Relaxed surfaces of Fe2Sn (R-3m)

Miller indices refer to the conventional cell with roughly a = 5.4 Å, c = 32.9 Å. A slab's termination, or an adsorbate's site, needn't be the most stable one. Unless it was free, the lattice is the bulk crystal's, which may come from another functional.

A (0001) slab (12 Fe and 6 Sn atoms, net moment 31.4 μB), relaxed in r2SCAN with the first 4 atoms held:
18
Lattice="5.4077 0 0 -2.7039 4.6832 0 0 0 23.2531" pbc="T T F"
Fe 0 1.42 11.609
Fe -1.474 3.973 11.609
Fe 1.474 3.973 11.609
Sn 2.704 1.561 11.667
Sn 0 0 7.04
Sn 2.704 1.561 7.204
Sn 0 3.122 9.295
Fe 1.28 0.739 9.458
Fe 4.127 0.739 9.458
Fe 2.704 3.205 9.458
Sn 0 3.122 13.741
Fe 1.253 0.724 13.853
Fe 4.155 0.724 13.853
Fe 2.704 3.236 13.853
Fe 0 1.477 15.903
Fe -1.424 3.945 15.903
Fe 1.424 3.945 15.903
Sn 2.704 1.561 16.37

A (0001) slab with F added as an adsorbate (1 F, 36 Fe and 18 Sn atoms, net moment 95.3 μB), relaxed in r2SCAN with the first 30 atoms held:
55
Lattice="0 9.3664 0 -8.1116 4.6832 0 0 0 23.2531" pbc="T T F"
Sn 0 0 5.79
Sn -2.704 4.683 5.79
Sn -5.408 9.366 5.79
Sn -2.704 1.561 5.954
Sn -5.408 6.244 5.954
Sn 0 6.244 5.954
Sn -5.408 3.122 8.045
Sn 0 3.122 8.045
Sn -2.704 7.805 8.045
Fe -1.28 0.739 8.208
Fe -2.704 3.205 8.208
Fe -6.831 5.422 8.208
Fe -3.984 5.422 8.208
Fe -1.424 5.422 8.208
Fe -5.408 7.888 8.208
Fe 0 7.888 8.208
Fe -6.688 10.106 8.208
Fe -4.127 10.106 8.208
Fe 0 1.42 10.359
Sn -2.704 1.561 10.417
Fe -6.882 3.973 10.359
Fe -3.933 3.973 10.359
Fe -1.474 3.973 10.359
Fe -2.704 6.103 10.359
Sn -5.408 6.244 10.417
Sn 0 6.244 10.417
Fe -6.637 8.657 10.359
Fe -4.178 8.657 10.359
Fe -1.229 8.657 10.359
Fe -5.408 10.786 10.359
Sn -5.408 3.122 12.469
Sn 0 3.122 12.498
Sn -2.704 7.805 12.469
Fe -1.266 0.742 12.616
Fe -2.694 3.216 12.616
Fe -6.846 5.425 12.616
Fe -3.926 5.389 12.607
Fe -1.429 5.408 12.616
Fe -5.417 7.9 12.616
Fe 0 7.956 12.607
Fe -6.683 10.091 12.616
Fe -4.186 10.072 12.607
Fe -3.997 3.893 14.646
Fe -6.78 3.958 14.646
Fe -2.666 6.199 14.646
Fe -4.114 8.576 14.646
Fe -1.331 8.642 14.646
Fe -5.446 10.882 14.646
Fe 0 1.356 14.707
Fe -1.529 4.005 14.707
Fe -6.582 8.688 14.707
Sn -5.323 6.195 15.102
Sn 0 6.343 15.102
Sn -2.789 10.878 15.102
F 0 3.122 15.843

A (0001) slab (36 Fe and 18 Sn atoms, net moment 95.1 μB), relaxed in r2SCAN with the first 30 atoms held:
54
Lattice="0 9.3664 0 -8.1116 4.6832 0 0 0 23.2531" pbc="T T F"
Sn 0 0 5.79
Sn -2.704 4.683 5.79
Sn -5.408 9.366 5.79
Sn -2.704 1.561 5.954
Sn -5.408 6.244 5.954
Sn 0 6.244 5.954
Sn -5.408 3.122 8.045
Sn 0 3.122 8.045
Sn -2.704 7.805 8.045
Fe -1.28 0.739 8.208
Fe -2.704 3.205 8.208
Fe -6.831 5.422 8.208
Fe -3.984 5.422 8.208
Fe -1.424 5.422 8.208
Fe -5.408 7.888 8.208
Fe 0 7.888 8.208
Fe -6.688 10.106 8.208
Fe -4.127 10.106 8.208
Fe 0 1.42 10.359
Sn -2.704 1.561 10.417
Fe -6.882 3.973 10.359
Fe -3.933 3.973 10.359
Fe -1.474 3.973 10.359
Fe -2.704 6.103 10.359
Sn -5.408 6.244 10.417
Sn 0 6.244 10.417
Fe -6.637 8.657 10.359
Fe -4.178 8.657 10.359
Fe -1.229 8.657 10.359
Fe -5.408 10.786 10.359
Sn -5.408 3.122 12.467
Sn 0 3.122 12.517
Sn -2.704 7.805 12.467
Fe -2.708 3.208 12.605
Fe -6.832 5.418 12.605
Fe -3.915 5.382 12.627
Fe -1.428 5.424 12.605
Fe -5.404 7.891 12.605
Fe 0 7.968 12.627
Fe -6.684 10.108 12.605
Fe -4.197 10.066 12.627
Fe -1.28 10.101 12.605
Fe 0 1.37 14.62
Fe -1.518 3.998 14.62
Fe -6.594 8.682 14.62
Fe -4.057 3.926 14.675
Fe -2.725 6.234 14.675
Fe -4.054 8.61 14.675
Fe -1.332 8.573 14.675
Fe -5.386 10.917 14.675
Fe -6.779 13.256 14.675
Sn -2.69 1.569 15.143
Sn 0 6.228 15.143
Sn -5.422 6.253 15.143
